Relaxed structures: CdTi4P4S

Hydrostatic pressure was applied to CdTi4P4S. The atoms and the lattice relaxed at each pressure.

CdTi4P4S (I4/mmm), at 4 GPa, relaxed in PBEsol (VASP):
{"group": "I4/mmm", "cell": {"a": 8.468, "c": 4.922}, "sites": [["Cd", "2b", 0, 0, 0.5], ["P", "8j", 0, 0.2989, 0.5], ["S", "2a", 0, 0, 0], ["Ti", "8i", 0, 0.3057, 0]]}

CdTi4P4S (I4/mmm), at 8 GPa, relaxed in PBEsol (VASP):
{"group": "I4/mmm", "cell": {"a": 8.35, "c": 4.885}, "sites": [["Cd", "2b", 0, 0, 0.5], ["P", "8j", 0, 0.2987, 0.5], ["S", "2a", 0, 0, 0], ["Ti", "8i", 0, 0.3029, 0]]}

CdTi4P4S (I4/mmm), at 16 GPa, relaxed in PBEsol (VASP):
{"group": "I4/mmm", "cell": {"a": 8.176, "c": 4.817}, "sites": [["Cd", "2b", 0, 0, 0.5], ["P", "8j", 0, 0.2984, 0.5], ["S", "2a", 0, 0, 0], ["Ti", "8i", 0, 0.2996, 0]]}
